Relaxed structures from a DFT study of gaseous SeMe; name: methylselenium

They can include metastable forms and fragments. An ion may have rearranged or come apart. Learned potentials proposed many of the starting structures.

The neutral form of SeMe (1 C, 3 H and 1 Se atoms, doublet), relaxed in ωB97X-D3(BJ):
5
pbc="F F F"
Se 0.313 0.407 1.687
C -0.046 -0.049 -0.157
H -1.002 0.361 -0.476
H 0.748 0.409 -0.753
H -0.013 -1.127 -0.301

The cation of SeMe (1 C, 3 H and 1 Se atoms, charge +1, triplet), relaxed in ωB97X-D3(BJ):
5
pbc="F F F"
Se 0.302 0.371 1.649
C -0.03 -0.037 -0.165
H -1.005 0.38 -0.437
H 0.765 0.412 -0.77
H -0.032 -1.126 -0.277

The anion of SeMe (1 C, 3 H and 1 Se atoms, charge -1, singlet), relaxed in ωB97X-D3(BJ):
5
pbc="F F F"
Se 1.806 -0.12 0.033
C -0.161 0.011 -0.003
H -0.478 1.029 -0.246
H -0.581 -0.665 -0.754
H -0.586 -0.255 0.969
